Relaxed surfaces of SbP2AsIn4 (I-4)

Miller indices refer to the conventional cell with roughly a = 6.1 Å, c = 12.2 Å. A slab's termination, or an adsorbate's site, needn't be the most stable one. Unless it was free, the lattice is the bulk crystal's, which may come from another functional.

A (110) slab (3 As, 12 In, 6 P and 3 Sb atoms), relaxed in r2SCAN+rVV10 with the first 8 atoms held:
24
Lattice="7.4458 0 0 -2.4561 7.0291 0 0 0 25.3018" pbc="T T F"
In 3.745 2.569 11.48
P 3.723 0 11.619
As -1.228 3.515 11.619
In -1.151 6.161 11.758
In 2.545 6.292 13.727
P 0 0 13.774
In -0.111 2.551 13.822
Sb 2.495 3.515 13.774
P -1.097 3.394 7.141
As 1.474 6.92 7.079
In -0.827 5.841 7.645
In 4.098 2.419 7.807
In 0.027 2.79 9.371
P 2.483 3.523 9.431
Sb 7.41 0.019 9.483
In 2.342 6.09 9.459
As 3.672 0.033 15.88
P 6.182 3.54 15.906
In -1.29 6.138 15.912
In 3.775 2.663 16.154
In 0.367 2.509 17.546
In 2.759 5.852 17.589
P 2.577 3.451 18.277
Sb -2.268 6.91 18.472

A (100) slab (4 As, 16 In, 8 P and 4 Sb atoms), relaxed in r2SCAN+rVV10:
32
Lattice="6.0953 0 0 0 12.1431 0 0 0 26.4009" pbc="T T F"
In 4.219 9.333 7.062
Sb 2.43 6.837 8.364
In 1.501 1.517 8.497
P 5.929 3.252 8.546
P 3.281 12.025 8.574
As 0.509 8.716 8.677
In 4.538 1.663 10.082
In 1.347 4.774 10.091
In 1.786 10.524 10.143
In 4.565 7.668 10.21
As 2.964 3.192 11.573
Sb 0.057 0.001 11.661
P 6.006 6.167 11.694
P 3.139 9.137 11.79
In 4.644 4.551 13.079
In 1.426 7.722 13.097
In 1.622 1.651 13.304
In 4.499 10.623 13.322
P 6.004 3.065 14.611
P 3.137 0.096 14.707
Sb 2.99 6.072 14.74
As 0.083 9.264 14.828
In 4.578 1.596 16.191
In 1.262 4.452 16.258
In 4.605 7.735 16.319
In 1.701 10.846 16.31
As 2.539 2.644 17.724
P 5.862 5.953 17.827
In 1.546 7.588 17.904
P 3.214 9.324 17.855
Sb 0.618 0.765 18.037
In 4.924 3.261 19.339

A (102) slab (5 As, 20 In, 10 P and 5 Sb atoms), relaxed in r2SCAN+rVV10 with the first 8 atoms held:
40
Lattice="6.0953 0 0 0 17.2066 0 0 0 23.152" pbc="T T F"
In 1.459 0.086 11.494
In 1.656 4.271 11.472
P 3.048 2.109 11.552
P 3.048 6.411 11.552
As 3.048 10.712 11.552
In 1.392 12.782 11.563
Sb 3.048 15.014 11.552
In 1.589 8.503 11.68
Sb 3.272 2.124 6.84
As 3.176 14.961 7.004
P 3.243 6.411 7.103
P 3.229 10.804 7.062
In 2.146 8.608 7.645
In 1.861 4.388 7.676
In 1.868 17.1 7.745
In 1.908 12.816 7.793
In 4.638 15.022 9.232
In 4.482 10.868 9.296
In 4.531 2.04 9.397
As 6.045 4.231 9.438
In 4.441 6.339 9.372
Sb 6.084 8.59 9.38
P 6.058 12.884 9.418
P 6.056 17.168 9.41
Sb 6.078 4.249 13.721
In 4.477 6.539 13.712
P 6.04 8.588 13.664
P 6.061 12.843 13.702
As 6.062 17.143 13.685
In 4.426 2.001 13.753
In 4.587 10.731 13.759
In 4.603 14.948 13.894
In 1.903 12.963 15.334
In 1.789 8.478 15.39
In 1.976 17.169 15.351
In 2.114 4.177 15.486
P 3.262 2.009 16.036
P 3.159 15.04 16.018
As 3.26 6.442 16.08
Sb 3.24 10.702 16.273

A (101) slab (6 As, 24 In, 12 P and 6 Sb atoms), relaxed in r2SCAN+rVV10 with the first 22 atoms held:
48
Lattice="6.0953 0 0 0 13.5871 0 0 0 30.6826" pbc="T T F"
In 1.459 6.203 11.841
In 4.507 12.996 11.841
Sb 3.048 4.059 12.618
Sb 0 10.853 12.618
In 1.392 1.946 13.334
In 4.439 8.739 13.334
As 0 6.772 13.979
As 3.048 13.566 13.979
In 4.636 4.717 14.8
In 1.589 11.51 14.8
P 0 2.692 15.341
P 3.048 9.485 15.341
In 4.704 0.637 15.942
In 1.656 7.43 15.942
P 3.048 5.405 16.703
P 0 12.199 16.703
In 1.459 3.468 17.288
In 4.507 10.262 17.288
Sb 3.048 1.325 18.065
Sb 0 8.118 18.065
In 4.439 6.005 18.782
In 1.392 12.798 18.782
Sb 5.455 0.764 7.316
In 1.133 3.861 7.411
As 0.133 9.513 8.284
As 3.543 2.346 8.392
In 4.921 11.797 8.44
In 1.56 0.743 9.32
P 0.15 5.426 9.738
In 4.993 7.637 9.652
P 2.926 12.226 9.934
In 1.607 10.107 10.44
In 4.767 3.415 10.503
P 3.05 8.129 11.233
P 0.024 1.367 11.305
As 3.057 10.792 19.359
As 0.003 4.053 19.453
In 1.666 8.7 20.245
In 4.603 2.038 20.287
P 5.972 13.539 20.749
P 3.223 6.741 20.964
In 2.016 4.507 21.092
In 4.649 11.428 21.385
In 1.901 0.38 22.208
P 0.52 9.903 22.227
P 3.149 2.599 22.343
In 4.391 8.386 23.276
Sb 2.362 11.373 23.337

A (110) slab (6 As, 24 In, 12 P and 6 Sb atoms), relaxed in r2SCAN+rVV10:
48
Lattice="8.62 0 0 0 12.1431 0 0 0 27.3651" pbc="T T F"
Sb 4.277 11.991 6.778
P 0.018 12.096 7.037
In 6.545 1.065 7.72
In 2.063 1.121 7.798
In 8.593 10.421 9.037
As 2.172 8.965 9.063
P 6.446 9.052 9.085
In 4.334 10.501 9.273
P 2.127 3.099 9.437
As 6.475 3.105 9.404
In 4.256 4.38 9.832
In 0.036 4.429 9.961
In 6.608 7.927 11.299
P 4.309 0.058 11.355
In 1.999 7.944 11.426
Sb 8.609 12.141 11.383
In 2.27 1.568 11.638
P 8.612 6.304 11.58
In 6.337 1.581 11.7
Sb 4.308 6.353 11.703
In 4.269 10.702 13.428
In 8.569 4.669 13.59
As 6.478 9.236 13.637
As 2.142 3.165 13.729
P 6.468 3.171 13.705
P 2.152 9.243 13.66
In 0.052 10.74 13.776
In 4.351 4.631 13.937
Sb 4.312 0.281 15.662
In 6.35 7.639 15.727
In 2.283 7.653 15.665
P 0.008 0.232 15.785
In 6.621 1.873 15.939
Sb 0.011 6.069 15.982
P 4.311 6.13 16.01
In 2.012 1.855 16.066
In 8.584 10.5 17.404
In 4.364 10.452 17.533
P 6.493 9.17 17.928
As 2.145 9.177 17.962
In 4.286 4.43 18.093
As 6.448 2.894 18.302
P 2.174 2.981 18.28
In 0.027 4.349 18.328
In 2.075 7.137 19.645
In 6.557 7.192 19.567
P 8.602 6.025 20.328
Sb 4.343 5.92 20.588
